Relaxed crystal structures

GaNbO4 (P2/c), relaxed in HSE06:
{"group": "P2/c", "cell": {"a": 4.603, "b": 5.568, "c": 4.94, "beta": 89.33}, "sites": [["Ga", "2f", 0.5, 0.6661, 0.25], ["Nb", "2e", 0, 0.1838, 0.25], ["O", "4g", 0.2265, 0.886, 0.4215], ["O", "4g", 0.271, 0.3849, 0.4207]]}

GaNbO4 (I41md), relaxed in HSE06:
{"group": "I4_1md", "cell": {"a": 6.558, "c": 6.031}, "sites": [["Ga", "4a", 0, 0, 0], ["Nb", "4a", 0, 0, 0.5099], ["O", "8b", 0, 0.3002, -0.0109], ["O", "8b", 0, 0.3042, 0.4964]]}

GaGeNbO6 (P42nm), relaxed in HSE06:
{"group": "P4_2nm", "cell": {"a": 4.568, "c": 8.87}, "sites": [["Nb", "2a", 0, 0, 0], ["Ga", "2a", 0, 0, 0.3321], ["Ge", "2a", 0, 0, 0.6623], ["O", "4c", 0.3085, 0.3085, 0.0029], ["O", "4c", 0.3088, 0.3088, 0.3236], ["O", "4c", 0.2953, 0.2953, 0.66]]}

GaHfNbO6 (P42nm), relaxed in HSE06:
{"group": "P4_2nm", "cell": {"a": 4.709, "c": 9.24}, "sites": [["Nb", "2a", 0, 0, 0], ["Ga", "2a", 0, 0, 0.3349], ["Hf", "2a", 0, 0, 0.666], ["O", "4c", 0.2994, 0.2994, 0.9961], ["O", "4c", 0.3025, 0.3025, 0.3441], ["O", "4c", 0.3116, 0.3116, 0.6687]]}

GaSnNbO6 (Pna21), relaxed in HSE06:
{"group": "Pna2_1", "cell": {"a": 5.041, "b": 5.639, "c": 13.945}, "sites": [["Nb", "4a", 0.2427, 0.9285, 0], ["Ga", "4a", 0.2486, 0.4103, 0.1669], ["Sn", "4a", 0.2451, 0.4272, 0.8202], ["O", "4a", 0.4145, 0.6303, 0.0687], ["O", "4a", 0.4188, 0.1263, 0.0832], ["O", "4a", 0.065, 0.6396, 0.9205], ["O", "4a", 0.082, 0.1325, 0.9058], ["O", "4a", 0.0906, 0.642, 0.2482], ["O", "4a", 0.4303, 0.6529, 0.7343]]}

GaSnNbO6 (P-421m), relaxed in HSE06:
{"group": "P-42_1m", "cell": {"a": 4.667, "c": 9.255}, "sites": [["Nb", "2c", 0, 0.5, 0.0861], ["Sn", "2c", 0, 0.5, 0.42], ["Ga", "2c", 0, 0.5, 0.7504], ["O", "4e", 0.3039, 0.8039, 0.0796], ["O", "4e", 0.306, 0.806, 0.4084], ["O", "4e", 0.3018, 0.8018, 0.761]]}

GaGeNbO6 (P-421m), relaxed in HSE06:
{"group": "P-42_1m", "cell": {"a": 4.547, "c": 8.961}, "sites": [["Nb", "2c", 0, 0.5, 0.0952], ["Ge", "2c", 0, 0.5, 0.4289], ["Ga", "2c", 0, 0.5, 0.7404], ["O", "4e", 0.3051, 0.8051, 0.0828], ["O", "4e", 0.2999, 0.7999, 0.421], ["O", "4e", 0.3082, 0.8082, 0.7413]]}

GaGeNbO6 (I-4), relaxed in r2SCAN:
{"group": "I-4", "cell": {"a": 6.426, "c": 18.01}, "sites": [["Ga", "8g", 0.2336, 0.2473, 0.1194], ["Ge", "8g", 0.2452, 0.7472, 0.0359], ["Nb", "8g", 0.2165, 0.7642, 0.7026], ["O", "8g", 0.0475, 0.7531, 0.9604], ["O", "8g", 0.0513, 0.7539, 0.6169], ["O", "8g", 0.0524, 0.7464, 0.4607], ["O", "8g", 0.0569, 0.7387, 0.7949], ["O", "8g", 0.0586, 0.7609, 0.2895], ["O", "8g", 0.066, 0.7477, 0.1234]]}

GaZrNbO6 (I-4), relaxed in r2SCAN:
{"group": "I-4", "cell": {"a": 6.668, "c": 18.654}, "sites": [["Ga", "8g", 0.2446, 0.2466, 0.1276], ["Zr", "8g", 0.2309, 0.7419, 0.039], ["Nb", "8g", 0.2321, 0.7629, 0.7062], ["O", "8g", 0.0527, 0.7586, 0.9506], ["O", "8g", 0.0501, 0.7532, 0.6284], ["O", "8g", 0.064, 0.7406, 0.4539], ["O", "8g", 0.0557, 0.7444, 0.7909], ["O", "8g", 0.0548, 0.7559, 0.2903], ["O", "8g", 0.0536, 0.7476, 0.1348]]}

GaSnNbO6 (I-4), relaxed in r2SCAN:
{"group": "I-4", "cell": {"a": 6.611, "c": 18.576}, "sites": [["Ga", "8g", 0.2411, 0.2466, 0.1249], ["Sn", "8g", 0.245, 0.7475, 0.0401], ["Nb", "8g", 0.2324, 0.7623, 0.7068], ["O", "8g", 0.0535, 0.7525, 0.9538], ["O", "8g", 0.0473, 0.7513, 0.6284], ["O", "8g", 0.0587, 0.7472, 0.4543], ["O", "8g", 0.056, 0.7456, 0.7911], ["O", "8g", 0.055, 0.7545, 0.2898], ["O", "8g", 0.0543, 0.7494, 0.1319]]}

GaHfNbO6 (I-4), relaxed in r2SCAN:
{"group": "I-4", "cell": {"a": 6.664, "c": 18.55}, "sites": [["Ga", "8g", 0.2439, 0.2476, 0.1268], ["Hf", "8g", 0.2428, 0.7469, 0.0388], ["Nb", "8g", 0.2371, 0.7597, 0.7062], ["O", "8g", 0.0545, 0.7537, 0.9526], ["O", "8g", 0.0496, 0.7513, 0.6291], ["O", "8g", 0.0594, 0.746, 0.4537], ["O", "8g", 0.0555, 0.7466, 0.7908], ["O", "8g", 0.0541, 0.7534, 0.2904], ["O", "8g", 0.054, 0.7492, 0.1325]]}

GaHfNbO6 (I-4), relaxed in HSE06:
{"group": "I-4", "cell": {"a": 6.662, "c": 18.521}, "sites": [["Ga", "8g", 0.2426, 0.247, 0.1269], ["Hf", "8g", 0.2431, 0.7468, 0.0391], ["Nb", "8g", 0.2364, 0.7611, 0.7065], ["O", "8g", 0.0549, 0.7534, 0.9527], ["O", "8g", 0.051, 0.7512, 0.6299], ["O", "8g", 0.06, 0.7463, 0.4536], ["O", "8g", 0.0558, 0.7468, 0.7904], ["O", "8g", 0.0534, 0.7532, 0.2902], ["O", "8g", 0.0556, 0.7495, 0.1329]]}

GaHfNbO6 (Pna21), relaxed in HSE06:
{"group": "Pna2_1", "cell": {"a": 5.034, "b": 5.56, "c": 14.204}, "sites": [["Nb", "4a", 0.2196, 0.9353, 0], ["Ga", "4a", 0.2328, 0.4164, 0.1639], ["Hf", "4a", 0.2381, 0.4486, 0.8181], ["O", "4a", 0.3947, 0.6292, 0.0697], ["O", "4a", 0.399, 0.1282, 0.0848], ["O", "4a", 0.0383, 0.6445, 0.923], ["O", "4a", 0.0702, 0.137, 0.9068], ["O", "4a", 0.0927, 0.6512, 0.2491], ["O", "4a", 0.458, 0.6654, 0.7368]]}

GaHfNbO6 (Pc), relaxed in HSE06:
{"group": "Pc", "cell": {"a": 14.179, "b": 5.572, "c": 5.033, "beta": 89.54}, "sites": [["Nb", "2a", 0, 0.1865, 0.245], ["Ga", "2a", 0.1627, 0.6634, 0.2529], ["Nb", "2a", 0.321, 0.1783, 0.2521], ["Ga", "2a", 0.4852, 0.6633, 0.2558], ["Hf", "2a", 0.6392, 0.1955, 0.2812], ["Hf", "2a", 0.8181, 0.7025, 0.2697], ["O", "2a", 0.0685, 0.8812, 0.4158], ["O", "2a", 0.0823, 0.385, 0.427], ["O", "2a", 0.2449, 0.8853, 0.0778], ["O", "2a", 0.2305, 0.3845, 0.0866], ["O", "2a", 0.3909, 0.8802, 0.4232], ["O", "2a", 0.4063, 0.3762, 0.4201], ["O", "2a", 0.5699, 0.8982, 0.1177], ["O", "2a", 0.5586, 0.4155, 0.0618], ["O", "2a", 0.7303, 0.9107, 0.4712], ["O", "2a", 0.7485, 0.4042, 0.4426], ["O", "2a", 0.9207, 0.8982, 0.0593], ["O", "2a", 0.9062, 0.3855, 0.0986]]}

GaHfNbO6 (P21/c), relaxed in HSE06:
{"group": "P2_1/c", "cell": {"a": 5.009, "b": 14.369, "c": 5.465, "beta": 87.77}, "sites": [["Hf", "4e", 0.2191, 0.0063, 0.2148], ["Nb", "4e", 0.2928, 0.1649, 0.6697], ["Ga", "4e", 0.7765, 0.1722, 0.2903], ["O", "4e", 0.4329, 0.0765, 0.8797], ["O", "4e", 0.9272, 0.0822, 0.0685], ["O", "4e", 0.4753, 0.0944, 0.3793], ["O", "4e", 0.9968, 0.0861, 0.5546], ["O", "4e", 0.1094, 0.2587, 0.8456], ["O", "4e", 0.6092, 0.2618, 0.0849]]}
